Relaxed crystal structures

Sn2BrF3 (Cmcm), relaxed in r2SCAN+rVV10:
{"group": "Cmcm", "cell": {"a": 4.205, "b": 13.621, "c": 8.641}, "sites": [["Sn", "8f", 0, 0.1358, 0.0314], ["Br", "4c", 0, 0.5055, 0.25], ["F", "4c", 0, 0.206, 0.25], ["F", "8f", 0, 0.2923, 0.5412]]}

Sn2IF3 (Cmcm), relaxed in r2SCAN+rVV10:
{"group": "Cmcm", "cell": {"a": 4.288, "b": 13.752, "c": 8.96}, "sites": [["Sn", "8f", 0, 0.1388, 0.0372], ["I", "4c", 0, 0.491, 0.25], ["F", "4c", 0, 0.2084, 0.25], ["F", "8f", 0, 0.2905, 0.5437]]}

PbSn2F6 (P-1), relaxed in r2SCAN+rVV10:
{"group": "P-1", "cell": {"a": 4.196, "b": 4.375, "c": 8.516, "alpha": 83.5, "beta": 75.24, "gamma": 90.36}, "sites": [["Pb", "1a", 0, 0, 0], ["Sn", "2i", 0.748, 0.6803, 0.6491], ["F", "2i", 0.5756, 0.9854, 0.823], ["F", "2i", 0.1778, 0.9631, 0.6011], ["F", "2i", -0.0195, 0.5201, 0.8435]]}

PbSn2BrF5 (P4mm), relaxed in r2SCAN+rVV10:
{"group": "P4mm", "cell": {"a": 4.155, "c": 9.022}, "sites": [["Pb", "1a", 0, 0, 0], ["Sn", "1b", 0.5, 0.5, 0.2855], ["Sn", "1b", 0.5, 0.5, 0.6971], ["Br", "1a", 0, 0, 0.5378], ["F", "2c", 0.5, 0, 0.1965], ["F", "2c", 0.5, 0, 0.8326], ["F", "1b", 0.5, 0.5, 0.04]]}

PbSn2F6 (P1), relaxed in r2SCAN+rVV10:
{"group": "P1", "cell": {"a": 4.324, "b": 4.25, "c": 8.607, "alpha": 85.76, "beta": 80.16, "gamma": 84.17}, "sites": [["Pb", "1a", 0, 0, 0], ["Sn", "1a", 0.2813, 0.3805, 0.3155], ["Sn", "1a", 0.687, 0.6408, 0.6602], ["F", "1a", 0.3412, 0.9015, 0.2283], ["F", "1a", 0.7809, 0.3273, 0.2402], ["F", "1a", 0.3084, 0.4245, 0.0658], ["F", "1a", 0.498, -0.0382, 0.836], ["F", "1a", -0.0424, 0.4783, 0.8329], ["F", "1a", 0.0117, 0.9626, 0.6091]]}

PbSn2ClF5 (Cm), relaxed in r2SCAN+rVV10:
{"group": "Cm", "cell": {"a": 6.045, "b": 5.924, "c": 9.022, "beta": 89.22}, "sites": [["Pb", "2a", 0, 0, 0], ["Sn", "2a", 0.4156, 0, 0.2906], ["Sn", "2a", 0.529, 0, 0.6899], ["Cl", "2a", 0.9141, 0, 0.5512], ["F", "4b", 0.1567, 0.252, 0.2074], ["F", "4b", 0.1889, 0.2671, 0.8377], ["F", "2a", 0.3954, 0, 0.0502]]}

PbSn2BrF5 (Cm), relaxed in r2SCAN+rVV10:
{"group": "Cm", "cell": {"a": 6.084, "b": 5.987, "c": 9.065, "beta": 89.82}, "sites": [["Pb", "2a", 0, 0, 0], ["Sn", "2a", 0.4236, 0, 0.284], ["Sn", "2a", 0.5165, 0, 0.6956], ["Br", "2a", 0.9173, 0, 0.5408], ["F", "4b", 0.1602, 0.2543, 0.2009], ["F", "4b", 0.1841, 0.2686, 0.8391], ["F", "2a", 0.3934, 0, 0.0457]]}

PbSn2IF5 (Cm), relaxed in r2SCAN+rVV10:
{"group": "Cm", "cell": {"a": 6.183, "b": 6.092, "c": 9.262, "beta": 90.09}, "sites": [["Pb", "2a", 0, 0, 0], ["Sn", "2a", 0.4295, 0, 0.2705], ["Sn", "2a", 0.5039, 0, 0.7102], ["I", "2a", 0.9164, 0, 0.5316], ["F", "4b", 0.1582, 0.2584, 0.189], ["F", "4b", 0.1771, 0.2709, 0.845], ["F", "2a", 0.3861, 0, 0.0389]]}

PbSn2Br2F4 (Fmm2), relaxed in vdW-DF-cx:
{"group": "Fmm2", "cell": {"a": 21.129, "b": 5.966, "c": 5.964}, "sites": [["Pb", "4a", 0, 0, 0], ["Sn", "8d", 0.1395, 0, 0.5681], ["Br", "8d", 0.1938, 0, 0.9963], ["F", "16e", 0.0683, 0.2725, 0.2316]]}

PbSn2Br2F4 (C2/m), relaxed in vdW-DF-cx:
{"group": "C2/m", "cell": {"a": 5.997, "b": 6.005, "c": 10.992, "beta": 107.59}, "sites": [["Pb", "2a", 0, 0, 0], ["Sn", "4i", 0.7118, 0, 0.279], ["Br", "4i", 0.1964, 0, 0.3873], ["F", "8j", 0.2908, 0.2748, 0.1353]]}

PbSn2Br2F4 (C2/m), relaxed in r2SCAN+rVV10:
{"group": "C2/m", "cell": {"a": 6.036, "b": 6.132, "c": 10.942, "beta": 108.51}, "sites": [["Pb", "2a", 0, 0, 0], ["Sn", "4i", 0.7148, 0, 0.2737], ["Br", "4i", 0.1892, 0, 0.3804], ["F", "8j", 0.2783, 0.2838, 0.1304]]}

SnF2 (P212121), relaxed in vdW-DF-cx:
{"group": "P2_12_12_1", "cell": {"a": 4.692, "b": 5.354, "c": 8.264}, "sites": [["Sn", "4a", 0.2185, 0.997, 0.1222], ["F", "4a", 0.4244, 0.2194, 0.3014], ["F", "4a", 0.542, 0.1086, 0.9585]]}

SnBrF (Pnma), relaxed in vdW-DF-cx:
{"group": "Pnma", "cell": {"a": 6.363, "b": 4.318, "c": 10.366}, "sites": [["Sn", "4c", 0.21, 0.25, 0.9136], ["Br", "4c", 0.4085, 0.25, 0.1499], ["F", "4c", 0.8943, 0.25, 0.016]]}

PbSn2F6 (P-1), relaxed in r2SCAN:
{"group": "P-1", "cell": {"a": 4.266, "b": 4.795, "c": 8.826, "alpha": 91.94, "beta": 85.77, "gamma": 108.51}, "sites": [["Pb", "1a", 0, 0, 0], ["Sn", "2i", 0.3094, 0.6408, 0.32], ["F", "2i", 0.3953, 0.7503, 0.0897], ["F", "2i", 0.8183, 0.6001, 0.2405], ["F", "2i", 0.1678, 0.2075, 0.253]]}

PbSn2F6 (P-1), relaxed in r2SCAN+rVV10:
{"group": "P-1", "cell": {"a": 4.202, "b": 4.494, "c": 8.678, "alpha": 92.71, "beta": 85.62, "gamma": 109.83}, "sites": [["Pb", "1a", 0, 0, 0], ["Sn", "2i", 0.2992, 0.6389, 0.3288], ["F", "2i", 0.3841, 0.723, 0.0901], ["F", "2i", 0.8003, 0.5483, 0.2431], ["F", "2i", 0.1481, 0.1608, 0.2701]]}

PbSn2Br6 (C2/m), relaxed in r2SCAN+rVV10:
{"group": "C2/m", "cell": {"a": 13.226, "b": 4.292, "c": 10.07, "beta": 92.04}, "sites": [["Pb", "2a", 0, 0, 0], ["Sn", "4i", 0.2703, 0, 0.3053], ["Br", "4i", 0.6504, 0, 0.0726], ["Br", "4i", 0.9226, 0, 0.2808], ["Br", "4i", 0.3559, 0, 0.5628]]}
